Relaxed structures from a DFT study of atomic O adsorbed on a free sheet of graphene

They can include metastable forms and reference structures, such as a clean host or a free molecule. Learned potentials proposed many of the starting structures, and made any amorphous part.

A slab (C50O), relaxed in r2SCAN+rVV10 with the first atom held:
51
Lattice="12.2736 0 0 -6.1368 10.6293 0 0 0 17" pbc="T T F"
C 0 0 5.001
C 0.009 5.672 4.849
C 7.379 0.009 4.882
C 9.826 0.004 4.877
C 7.375 1.423 4.896
C 9.827 1.421 4.878
C -1.214 2.128 4.897
C 6.148 2.131 4.943
C 8.604 2.131 4.874
C -1.218 3.548 4.868
C 6.146 3.548 4.92
C 8.602 3.547 4.881
C 1.236 3.555 4.894
C 3.689 3.551 4.949
C -2.444 4.253 4.87
C 0.008 4.258 4.859
C 2.463 4.258 4.899
C 4.917 4.257 4.921
C 7.373 4.256 4.899
C -2.446 5.672 4.895
C 2.461 5.677 4.866
C 4.917 5.674 4.902
C 7.373 5.673 4.925
C -3.672 6.38 4.95
C -1.219 6.375 4.878
C 1.235 6.381 4.852
C 3.689 6.383 4.881
C 6.144 6.382 4.93
C -1.22 7.791 4.943
C 1.231 7.802 4.867
C 3.686 7.8 4.878
C 0.012 8.506 4.921
C 2.463 8.509 4.861
C 4.916 8.508 4.922
C 0.016 9.93 4.942
C 2.465 9.926 4.861
C 4.911 9.922 4.922
C 0.004 1.424 4.967
C 4.927 1.416 5.046
C 1.236 2.139 4.974
C 6.142 7.799 4.968
C 4.956 0.017 5.08
C 2.456 1.461 5.104
C 3.681 2.135 5.053
C -3.664 7.795 5.057
C -4.91 8.514 5.072
C -2.438 8.47 5.086
C -4.939 9.912 5.123
C 2.425 0.029 5.381
C -2.402 9.901 5.362
O -3.041 10.278 6.603

A slab (C50O), relaxed in r2SCAN+rVV10 with the first atom held:
51
Lattice="12.2736 0 0 -6.1368 10.6293 0 0 0 17" pbc="T T F"
C 0 0 5.001
C 3.677 6.385 4.949
C 6.127 6.384 4.948
C -3.69 7.799 4.931
C 1.221 7.799 4.936
C 3.674 7.799 4.934
C 6.131 7.799 4.929
C -2.464 8.506 4.937
C -0.007 8.506 4.94
C 2.446 8.506 4.932
C 4.902 8.513 4.941
C 7.358 8.506 4.923
C -4.91 9.921 4.945
C -2.46 9.921 4.946
C 2.449 0.002 4.966
C 4.901 0.001 4.96
C 7.355 0.002 4.977
C 9.803 0 5.015
C 2.45 1.419 5.019
C 4.902 1.42 4.982
C 7.354 1.418 5.028
C 3.675 2.129 5.001
C 6.128 2.128 5.006
C 3.675 3.548 5.004
C 6.129 3.547 5.006
C 2.449 4.258 5.028
C 4.902 4.256 4.983
C 7.354 4.258 5.03
C -2.47 5.677 5.03
C 0.001 5.676 5.029
C 2.449 5.674 4.979
C 4.902 5.675 4.961
C 7.355 5.674 4.979
C -1.236 6.385 5.01
C 1.226 6.385 4.965
C 8.578 6.385 4.965
C -1.235 7.793 4.954
C -0.01 9.92 4.951
C 2.441 9.921 4.958
C 4.902 9.921 4.988
C 0.022 1.395 5.143
C 1.218 2.119 5.116
C 8.584 2.119 5.125
C 1.219 3.557 5.124
C 8.585 3.557 5.128
C 9.782 1.394 5.152
C 0.022 4.282 5.161
C 9.782 4.281 5.163
C 11.039 2.08 5.422
C -1.234 3.594 5.431
O -1.231 2.83 6.658
